Relaxed structures from a DFT study of Al(C2H5)2F adsorbed on Al/Rh-terminated RhAl(110)

They can include metastable forms and reference structures, such as a clean host or a free molecule. Learned potentials proposed many of the starting structures, and made any amorphous part.

A slab (Al33C4FH10Rh32), relaxed in rev-vdW-DF2 with the first 32 atoms held:
80
Lattice="10.3569 0 0 -3.4523 9.7646 0 0 0 25" pbc="T T F"
Rh 0.863 1.221 6
Al 3.452 1.221 6
Rh 6.042 1.221 6
Al 8.631 1.221 6
Al 0 3.662 6
Rh 2.589 3.662 6
Al 5.178 3.662 6
Rh 7.768 3.662 6
Rh -0.863 6.103 6
Al 1.726 6.103 6
Rh 4.315 6.103 6
Al 6.905 6.103 6
Al -1.726 8.544 6
Rh 0.863 8.544 6
Al 3.452 8.544 6
Rh 6.042 8.544 6
Al 0 0 8.114
Rh 2.589 0 8.114
Al 5.178 0 8.114
Rh 7.768 0 8.114
Rh -0.863 2.441 8.114
Al 1.726 2.441 8.114
Rh 4.315 2.441 8.114
Al 6.905 2.441 8.114
Al -1.726 4.882 8.114
Rh 0.863 4.882 8.114
Al 3.452 4.882 8.114
Rh 6.042 4.882 8.114
Rh -2.589 7.324 8.114
Al 0 7.324 8.114
Rh 2.589 7.324 8.114
Al 5.179 7.324 8.114
Rh 0.82 1.234 10.232
Al 3.454 1.225 10.231
Rh 6.042 1.219 10.177
Rh 7.796 3.639 10.201
Rh 2.581 3.665 10.182
Al 5.175 3.663 10.24
Rh -0.851 6.095 10.173
Al 1.732 6.11 10.248
Rh 4.311 6.105 10.183
Al 6.898 6.104 10.227
Al -1.725 8.547 10.239
Rh 0.867 8.541 10.179
Al 3.448 8.536 10.23
Rh 6.042 8.555 10.2
Al 8.637 1.225 10.291
Al 0.002 3.658 10.272
Rh 2.618 0.009 12.224
Rh 4.304 2.447 12.245
Rh 6.038 4.891 12.232
Rh -2.576 7.298 12.22
Rh 7.765 0.02 12.279
Rh 0.877 4.897 12.251
Rh 2.604 7.349 12.255
Al 1.741 2.43 12.384
Al 6.853 2.452 12.386
Al 3.465 4.899 12.44
Al 8.614 4.904 12.371
Al 0.014 7.341 12.421
Al 5.194 0.013 12.474
Rh 9.469 2.494 12.497
Al 5.179 7.338 12.453
Al -3.372 9.693 12.598
Al 8.661 0.97 14.424
F 6.768 9.755 14.49
H 0.256 3.533 14.627
C -0.686 2.973 14.74
H 8.599 4.87 14.945
H 7.61 3.483 15.393
C 8.639 3.877 15.424
H -0.35 2.189 15.459
H 3.813 9.405 15.988
C 7.651 0.671 16.091
H 6.754 1.313 16.111
H 8.902 4.043 16.483
H 9.347 0.163 17.39
C 8.452 0.806 17.394
H 8.794 1.839 17.563
H 7.853 0.521 18.274

A slab (Al33C4FH10Rh32), relaxed in rev-vdW-DF2 with the first 32 atoms held:
80
Lattice="10.3569 0 0 -3.4523 9.7646 0 0 0 25" pbc="T T F"
Rh 0.863 1.221 6
Al 3.452 1.221 6
Rh 6.042 1.221 6
Al 8.631 1.221 6
Al 0 3.662 6
Rh 2.589 3.662 6
Al 5.178 3.662 6
Rh 7.768 3.662 6
Rh -0.863 6.103 6
Al 1.726 6.103 6
Rh 4.315 6.103 6
Al 6.905 6.103 6
Al -1.726 8.544 6
Rh 0.863 8.544 6
Al 3.452 8.544 6
Rh 6.042 8.544 6
Al 0 0 8.114
Rh 2.589 0 8.114
Al 5.178 0 8.114
Rh 7.768 0 8.114
Rh -0.863 2.441 8.114
Al 1.726 2.441 8.114
Rh 4.315 2.441 8.114
Al 6.905 2.441 8.114
Al -1.726 4.882 8.114
Rh 0.863 4.882 8.114
Al 3.452 4.882 8.114
Rh 6.042 4.882 8.114
Rh -2.589 7.324 8.114
Al 0 7.324 8.114
Rh 2.589 7.324 8.114
Al 5.179 7.324 8.114
Rh 0.869 1.214 10.182
Al 3.457 1.229 10.25
Rh 6.037 1.224 10.179
Al 8.634 1.224 10.231
Al 0.003 3.658 10.241
Rh 2.593 3.658 10.184
Al 5.172 3.655 10.229
Rh 7.766 3.661 10.176
Rh -0.894 6.122 10.201
Al 1.729 6.097 10.227
Rh 4.325 6.108 10.2
Al 3.453 8.546 10.239
Rh 6.068 8.508 10.232
Rh 0.851 8.553 10.173
Al 6.907 6.11 10.289
Al -1.73 8.544 10.273
Rh 7.766 0.031 12.224
Rh -0.853 2.432 12.245
Rh 0.872 4.882 12.233
Rh 2.559 7.327 12.22
Rh 2.598 0.017 12.253
Rh 4.335 2.463 12.256
Rh 6.061 4.887 12.275
Al 5.189 0.019 12.422
Al 10.342 0.01 12.385
Al 1.738 2.458 12.441
Al -1.699 4.836 12.385
Al 0.024 7.314 12.373
Al 6.912 2.462 12.471
Al 3.466 4.889 12.454
Rh -2.533 7.316 12.496
Al 5.082 7.375 12.592
Al 6.648 6.047 14.423
F 5.206 7.192 14.484
H -1.9 8.721 14.622
C -2.153 7.655 14.742
H -0.021 7.225 14.985
H -1.036 5.846 15.393
C -0.986 6.946 15.441
H 7.344 7.743 15.445
H 5.148 3.536 15.548
H 7.528 4.279 16.06
C 6.691 4.998 16.095
C 5.371 4.254 16.353
H 4.517 4.947 16.41
H -0.936 7.229 16.506
H 6.912 5.683 16.933
H 5.398 3.689 17.299

A slab (Al33C4FH10Rh32), relaxed in rev-vdW-DF2 with the first 32 atoms held:
80
Lattice="10.3569 0 0 -3.4523 9.7646 0 0 0 25" pbc="T T F"
Rh 0.863 1.221 6
Al 3.452 1.221 6
Rh 6.042 1.221 6
Al 8.631 1.221 6
Al 0 3.662 6
Rh 2.589 3.662 6
Al 5.178 3.662 6
Rh 7.768 3.662 6
Rh -0.863 6.103 6
Al 1.726 6.103 6
Rh 4.315 6.103 6
Al 6.905 6.103 6
Al -1.726 8.544 6
Rh 0.863 8.544 6
Al 3.452 8.544 6
Rh 6.042 8.544 6
Al 0 0 8.114
Rh 2.589 0 8.114
Al 5.178 0 8.114
Rh 7.768 0 8.114
Rh -0.863 2.441 8.114
Al 1.726 2.441 8.114
Rh 4.315 2.441 8.114
Al 6.905 2.441 8.114
Al -1.726 4.882 8.114
Rh 0.863 4.882 8.114
Al 3.452 4.882 8.114
Rh 6.042 4.882 8.114
Rh -2.589 7.324 8.114
Al 0 7.324 8.114
Rh 2.589 7.324 8.114
Al 5.179 7.324 8.114
Rh 0.868 1.218 10.179
Al 3.448 1.212 10.25
Rh 6.035 1.228 10.182
Al 8.627 1.217 10.231
Al -0.001 3.659 10.24
Rh 2.601 3.653 10.174
Rh 7.741 3.697 10.232
Rh -0.872 6.098 10.2
Al 1.723 6.108 10.227
Rh 4.346 6.083 10.201
Rh 0.86 8.547 10.184
Al 3.449 8.547 10.241
Rh 6.043 8.544 10.176
Al -1.72 8.55 10.229
Al 5.182 3.661 10.273
Al 6.902 6.095 10.289
Rh 7.758 0.009 12.245
Rh 9.496 2.411 12.224
Rh 0.893 4.879 12.22
Rh 2.58 7.324 12.233
Rh 4.306 2.424 12.252
Rh 7.748 7.319 12.274
Rh -0.883 9.742 12.256
Al 1.715 2.422 12.422
Al 6.92 2.431 12.385
Al 3.427 4.891 12.373
Al 5.151 7.369 12.385
Al 1.714 9.747 12.441
Rh 5.984 4.889 12.496
Al -0.014 7.317 12.454
Al 6.897 9.745 12.471
Al -1.631 4.832 12.595
Al 7.154 6.159 14.422
F -1.756 5.019 14.487
H 5.363 3.473 14.62
C 5.605 4.541 14.741
H 3.47 4.95 14.984
H 6.465 4.462 15.445
C 4.432 5.239 15.44
H 4.471 6.339 15.392
H -1.724 8.68 15.55
H 6.25 7.929 16.039
C 7.09 7.216 16.09
H -1.098 7.28 16.435
C -1.955 7.969 16.36
H 4.384 4.954 16.504
H 6.862 6.535 16.93
H -1.998 8.542 17.299

A slab (Al33C4FH10Rh32), relaxed in rev-vdW-DF2 with the first 32 atoms held:
80
Lattice="10.3569 0 0 -3.4523 9.7646 0 0 0 25" pbc="T T F"
Rh 0.863 1.221 6
Al 3.452 1.221 6
Rh 6.042 1.221 6
Al 8.631 1.221 6
Al 0 3.662 6
Rh 2.589 3.662 6
Al 5.178 3.662 6
Rh 7.768 3.662 6
Rh -0.863 6.103 6
Al 1.726 6.103 6
Rh 4.315 6.103 6
Al 6.905 6.103 6
Al -1.726 8.544 6
Rh 0.863 8.544 6
Al 3.452 8.544 6
Rh 6.042 8.544 6
Al 0 0 8.114
Rh 2.589 0 8.114
Al 5.178 0 8.114
Rh 7.768 0 8.114
Rh -0.863 2.441 8.114
Al 1.726 2.441 8.114
Rh 4.315 2.441 8.114
Al 6.905 2.441 8.114
Al -1.726 4.882 8.114
Rh 0.863 4.882 8.114
Al 3.452 4.882 8.114
Rh 6.042 4.882 8.114
Rh -2.589 7.324 8.114
Al 0 7.324 8.114
Rh 2.589 7.324 8.114
Al 5.179 7.324 8.114
Rh 0.906 1.207 10.232
Rh 6.041 1.222 10.177
Al 8.629 1.216 10.231
Al -0.002 3.66 10.239
Rh 2.589 3.651 10.2
Al 5.182 3.67 10.23
Rh 7.763 3.666 10.178
Rh -0.876 6.111 10.174
Al 1.732 6.102 10.227
Rh 4.32 6.101 10.184
Al 6.898 6.096 10.25
Al 3.456 8.542 10.24
Rh 6.05 8.541 10.182
Rh 0.834 8.567 10.201
Al 3.446 1.216 10.291
Al -1.728 8.548 10.273
Rh 9.463 2.433 12.223
Rh 0.85 4.908 12.22
Rh 2.593 7.314 12.233
Rh 4.326 9.758 12.244
Rh 4.317 2.421 12.279
Rh 6.027 4.857 12.257
Rh 7.755 7.31 12.252
Al 10.343 0.012 12.384
Al 8.617 4.866 12.422
Al 0.018 7.303 12.373
Al 5.166 7.306 12.439
Al 1.776 9.753 12.384
Al 6.887 2.429 12.469
Al 3.451 4.865 12.456
Rh -0.838 9.712 12.499
Al 1.645 2.512 12.596
Al 3.429 1.488 14.426
F 1.859 2.451 14.488
H -1.976 8.642 14.622
C -1.05 9.229 14.731
H 0.061 7.359 14.971
H 2.045 0.254 15.43
H 6.387 2.312 15.43
C 0.003 8.361 15.429
H 1.024 8.773 15.385
H 6.24 0.594 15.824
C 5.916 1.603 16.131
C 4.391 1.753 16.132
H 4.122 2.785 16.429
H -0.251 8.214 16.493
H 3.944 1.095 16.898
H 6.351 1.797 17.124

A slab (Al33C4FH10Rh32), relaxed in rev-vdW-DF2 with the first 32 atoms held:
80
Lattice="10.3569 0 0 -3.4523 9.7646 0 0 0 25" pbc="T T F"
Rh 0.863 1.221 6
Al 3.452 1.221 6
Rh 6.042 1.221 6
Al 8.631 1.221 6
Al 0 3.662 6
Rh 2.589 3.662 6
Al 5.178 3.662 6
Rh 7.768 3.662 6
Rh -0.863 6.103 6
Al 1.726 6.103 6
Rh 4.315 6.103 6
Al 6.905 6.103 6
Al -1.726 8.544 6
Rh 0.863 8.544 6
Al 3.452 8.544 6
Rh 6.042 8.544 6
Al 0 0 8.114
Rh 2.589 0 8.114
Al 5.178 0 8.114
Rh 7.768 0 8.114
Rh -0.863 2.441 8.114
Al 1.726 2.441 8.114
Rh 4.315 2.441 8.114
Al 6.905 2.441 8.114
Al -1.726 4.882 8.114
Rh 0.863 4.882 8.114
Al 3.452 4.882 8.114
Rh 6.042 4.882 8.114
Rh -2.589 7.324 8.114
Al 0 7.324 8.114
Rh 2.589 7.324 8.114
Al 5.179 7.324 8.114
Rh 0.858 1.226 10.195
Al 3.455 1.223 10.244
Rh 6.043 1.222 10.171
Al 8.635 1.226 10.246
Al -0.002 3.657 10.25
Rh 2.582 3.666 10.183
Al 5.176 3.658 10.24
Rh 7.775 3.656 10.191
Rh -0.852 6.094 10.175
Al 1.731 6.104 10.246
Rh 4.312 6.111 10.206
Al 6.899 6.107 10.246
Al -1.729 8.545 10.236
Rh 0.868 8.541 10.19
Rh 6.037 8.54 10.187
Al 3.456 8.536 10.261
Rh 2.591 0 12.246
Rh 4.311 2.445 12.247
Rh 0.86 4.88 12.248
Rh 6.04 4.874 12.239
Rh -2.576 7.32 12.228
Rh 7.766 0.002 12.277
Rh 9.486 2.436 12.282
Rh 2.59 7.325 12.277
Al 5.196 0.032 12.433
Al 1.735 2.43 12.416
Al 3.467 4.878 12.407
Al 8.619 4.884 12.402
Al -0.012 7.334 12.392
Al 6.889 9.738 12.419
Al 6.885 2.409 12.453
Al 5.217 7.321 12.726
H 2.272 7.355 14.38
H -0.798 2.344 14.496
F 5.208 7.549 14.567
Al 4.563 9.308 14.802
H 0.107 0.111 15.409
C 2.269 7.593 15.492
H 2.11 9.761 15.525
C 9.493 2.042 15.581
C 9.488 0.524 15.728
H 1.216 7.468 15.796
C 2.847 8.975 15.771
H 2.865 6.789 15.948
H 8.57 2.51 15.96
H -0.007 2.535 16.069
H 9.397 0.261 16.8
H 3.043 9.078 16.854
